Relaxed structures: PbGeO3/NaSbO3 on LaAl0.5Ga0.5O3(001)

Each layer is strained to the substrate's lattice, and an alloy is one ordered cell. In a superlattice, the layers' middles were held while the interfaces relaxed.

Bulk PbGeO3, strained in its (001) plane, started from a⁻a⁻c⁻ tilts (PbGeO3), relaxed in r2SCAN:
{"group": "Imma", "cell": {"a": 5.436, "b": 7.673, "c": 5.436}, "sites": [["Ge", "4b", 0, 0, 0.5], ["O", "4e", 0, 0.25, 0.4998], ["O", "8g", 0.25, 0.0001, 0.75], ["Pb", "4e", 0, 0.25, 0]]}

A superlattice of the two layers (13 Ge, 11 Na, 72 O, 13 Pb and 11 Sb atoms), relaxed in r2SCAN:
120
Lattice="5.436 0 0 0 5.436 0 0 0 46.0465" pbc="T T T"
Ge 2.689 2.701 0.113
Sb 0.002 5.42 0.079
O 3.881 1.218 0.216
O 4.206 3.878 0.218
Na 5.416 2.571 1.878
O 2.314 2.803 1.914
Na 2.737 5.265 1.875
O 0.426 0.101 1.965
O 3.813 1.088 3.516
O 4.342 3.815 3.512
Sb 2.721 2.709 3.832
Sb 5.425 5.429 3.874
O 1.104 1.593 4.187
O 1.607 4.309 4.181
Na 2.674 0.201 5.752
O 3.191 2.59 5.759
Na 0.038 2.913 5.756
O 4.95 5.303 5.775
O 1.108 1.601 7.332
O 1.61 4.319 7.332
Sb 0 0 7.676
Sb 2.718 2.718 7.676
O 3.826 1.117 8.019
O 4.328 3.835 8.019
O 0.475 0.124 9.595
Na 5.398 2.516 9.595
O 2.243 2.842 9.595
Na 2.756 5.234 9.595
O 3.826 1.117 11.17
O 4.328 3.835 11.17
Sb 0 0 11.514
Sb 2.718 2.718 11.514
O 1.108 1.601 11.857
O 1.61 4.319 11.857
Na 2.68 0.202 13.432
O 3.193 2.594 13.432
Na 0.038 2.92 13.432
O 4.961 5.312 13.432
O 1.103 1.605 15
O 1.612 4.325 15.032
Sb 5.428 0.006 15.344
Sb 2.719 2.715 15.343
O 3.814 1.108 15.677
O 4.328 3.833 15.696
O 0.426 0.16 17.262
Na 5.409 2.547 17.281
O 2.275 2.787 17.26
Na 2.733 5.243 17.259
O 3.806 1.104 18.922
O 4.313 3.842 18.899
Sb 0.002 0.004 19.184
Sb 2.698 2.711 19.187
O 1.623 4.348 19.327
O 1.058 1.652 19.502
O 3.006 2.757 21.145
O 5.256 5.326 21.152
Pb 2.717 0.012 21.332
Na 5.42 2.766 21.368
O 1.341 1.383 22.937
O 1.371 4.08 22.967
Ge 5.431 0.004 23.052
O 4.074 1.354 23.127
Ge 2.735 2.722 23.05
O 4.07 4.092 23.168
Pb 0.005 2.717 24.941
O 0.079 0.017 24.965
O 2.646 2.706 24.967
Pb 2.734 5.433 24.993
O 4.078 4.081 26.84
Ge 0.013 0.002 26.877
O 1.362 1.36 26.923
O 4.081 1.36 26.852
Ge 2.713 2.717 26.876
O 1.362 4.078 26.91
O 2.744 2.723 28.79
Pb 5.435 2.719 28.783
Pb 2.723 5.435 28.791
O 5.413 5.432 28.79
Ge 0 0 30.7
O 1.359 1.359 30.698
O 4.077 1.359 30.702
Ge 2.718 2.718 30.7
O 1.359 4.077 30.698
O 4.077 4.077 30.702
O 0.003 0 32.618
Pb 2.718 0 32.618
Pb 0 2.718 32.618
O 2.715 2.718 32.618
Ge 0 0 34.536
O 1.359 1.359 34.538
O 4.077 1.359 34.534
Ge 2.718 2.718 34.536
O 1.359 4.077 34.538
O 4.077 4.077 34.534
Pb 2.718 0 36.455
O 5.433 0 36.455
Pb 0 2.718 36.455
O 2.721 2.718 36.455
O 1.358 1.366 38.345
O 1.362 4.083 38.345
Ge 0.006 0.003 38.359
O 4.077 1.365 38.387
Ge 2.713 2.72 38.368
O 4.076 4.082 38.387
O 0.052 0.013 40.266
Pb 0.002 2.715 40.268
O 2.666 2.732 40.287
Pb 2.721 5.431 40.268
O 4.096 1.378 42.122
O 4.068 4.107 42.121
Ge 5.424 0.006 42.162
Ge 2.734 2.725 42.215
O 1.356 1.363 42.253
O 1.349 4.093 42.253
Pb 2.7 0.024 44.077
O 5.303 0.012 44.104
Pb 0.002 2.731 44.074
O 2.856 2.724 44.109
O 1.245 1.514 45.871
O 1.523 4.178 45.877
